Relaxed structures: P-62m CaP(10-10) on P-43m Cu3VSe4(110)

1 cell of CaP(10-10) on 1 of Cu3VSe4(110), with [0001] along [001]; the film is strained by +2.9% and −2.8% in the plane and −0.1% along its normal. The learned potential PET-MAD placed the film on the substrate, for up to three pairs of terminations. DFT then relaxed up to 6 Å on each side of the interface, with the rest of the substrate held and the rest of the film rigid, and the same atoms of each slab alone.

The interface (24 Ca, 18 Cu, 24 P, 24 Se and 6 V atoms), relaxed in r2SCAN+rVV10:
96
Lattice="5.5464 0 0 0 7.8438 0 0 0 64" pbc="T T F"
Se 4.11 0.018 7.604
Cu 3.091 2.006 8.065
Cu 5.542 0.001 9.512
Se 1.463 5.954 9.462
V 2.76 7.822 9.539
Se 1.378 1.976 9.588
Se 4.127 7.818 11.447
Cu 2.793 1.952 11.508
Se 4.128 3.928 11.542
Cu 2.732 5.874 11.476
Se 1.415 2.002 13.458
Cu 0 3.922 13.458
V 2.773 3.922 13.458
Se 1.415 5.842 13.458
Cu 2.773 1.961 15.419
Se 4.131 3.922 15.379
Cu 2.773 5.883 15.419
Se 4.131 0 15.46
Cu 0 0 17.38
V 2.773 0 17.38
Se 1.415 1.92 17.38
Se 1.415 5.923 17.38
Se 4.131 0 19.3
Cu 2.773 1.961 19.341
Cu 2.773 5.883 19.341
Se 4.131 3.922 19.382
Se 1.415 2.002 21.302
Cu 0 3.922 21.302
V 2.773 3.922 21.302
Se 1.415 5.842 21.302
Se 4.131 3.922 23.222
Se 4.131 0 23.304
Cu 2.773 1.961 23.263
Cu 2.773 5.883 23.263
Cu 0 0 25.224
V 2.773 0 25.224
Se 1.415 1.92 25.224
Se 1.415 5.923 25.224
Se 4.133 3.853 27.109
Cu 2.823 5.858 27.119
Se 4.14 7.831 27.144
Cu 2.731 1.907 27.229
Cu 0.077 3.848 28.971
V 2.802 3.956 29.032
Se 1.428 5.81 29.047
Se 1.583 2.006 29.346
Se 4.172 4.294 30.883
Cu 4.097 6.57 31.391
Ca 4.019 1.841 32.221
Ca 1.319 4.832 32.25
P 0.219 7.517 32.44
P 2.409 7.434 32.518
P 2.948 3.508 34.423
P 5.198 3.512 34.429
Ca 1.292 1.115 34.604
Ca 4.086 6.243 34.557
Ca 1.302 4.74 36.517
P 0.156 7.419 36.737
P 2.45 7.42 36.743
Ca 4.072 2.121 36.817
Ca 4.074 6.038 38.753
P 0.158 3.508 38.89
P 2.442 3.503 38.889
Ca 1.3 0.828 39.034
Ca 4.073 2.348 41.089
Ca 1.3 4.988 41.087
P 2.954 7.428 41.088
P 5.19 7.433 41.088
Ca 1.299 0.828 43.141
P 0.158 3.508 43.287
P 2.442 3.504 43.286
Ca 4.072 6.038 43.424
Ca 4.074 2.116 45.347
P 0.158 7.43 45.485
P 2.442 7.425 45.484
Ca 1.3 4.75 45.628
Ca 1.3 1.066 47.681
P 2.954 3.506 47.682
P 5.19 3.511 47.682
Ca 4.073 6.27 47.684
Ca 1.299 4.75 49.736
P 0.158 7.43 49.881
P 2.442 7.426 49.88
Ca 4.072 2.116 50.018
Ca 4.074 6.038 51.942
P 0.158 3.508 52.079
P 2.442 3.503 52.079
Ca 1.3 0.84 52.216
Ca 1.299 5.021 54.208
Ca 4.074 2.384 54.269
P 2.946 7.449 54.356
P 5.199 7.453 54.356
Ca 1.299 1.028 56.235
P 0.193 3.537 56.384
P 2.401 3.537 56.383
Ca 4.075 5.71 56.438

The strained slab of P-62m CaP(10-10) alone (24 Ca and 24 P atoms), relaxed in r2SCAN+rVV10:
48
Lattice="5.5464 0 0 0 7.8438 0 0 0 38.4" pbc="T T F"
Ca 4.059 1.764 7.157
P 0.162 7.447 7.186
P 2.409 7.447 7.185
Ca 1.286 4.98 7.384
P 2.936 3.505 9.229
P 5.182 3.505 9.229
Ca 4.059 6.318 9.303
Ca 1.286 1.038 9.361
Ca 1.286 4.741 11.351
P 0.136 7.411 11.542
P 2.435 7.41 11.542
Ca 4.059 2.099 11.625
Ca 4.059 6.025 13.558
P 0.143 3.494 13.695
P 2.427 3.49 13.695
Ca 1.285 0.814 13.839
Ca 4.059 2.335 15.895
Ca 1.286 4.975 15.892
P 2.94 7.414 15.893
P 5.176 7.419 15.893
Ca 1.284 0.815 17.947
P 0.144 3.495 18.092
P 2.428 3.491 18.091
Ca 4.058 6.025 18.229
Ca 4.059 2.103 20.153
P 0.143 7.416 20.29
P 2.427 7.411 20.289
Ca 1.285 4.737 20.434
Ca 1.286 1.053 22.487
P 2.94 3.492 22.488
P 5.176 3.498 22.488
Ca 4.059 6.257 22.489
Ca 1.284 4.737 24.542
P 0.144 7.417 24.687
P 2.428 7.413 24.686
Ca 4.058 2.103 24.824
Ca 4.059 6.025 26.748
P 0.143 3.494 26.885
P 2.427 3.49 26.884
Ca 1.285 0.826 27.021
Ca 1.285 5.007 29.014
Ca 4.059 2.37 29.075
P 2.932 7.435 29.161
P 5.185 7.439 29.162
Ca 1.285 1.015 31.041
P 0.179 3.523 31.189
P 2.387 3.523 31.189
Ca 4.061 5.697 31.244
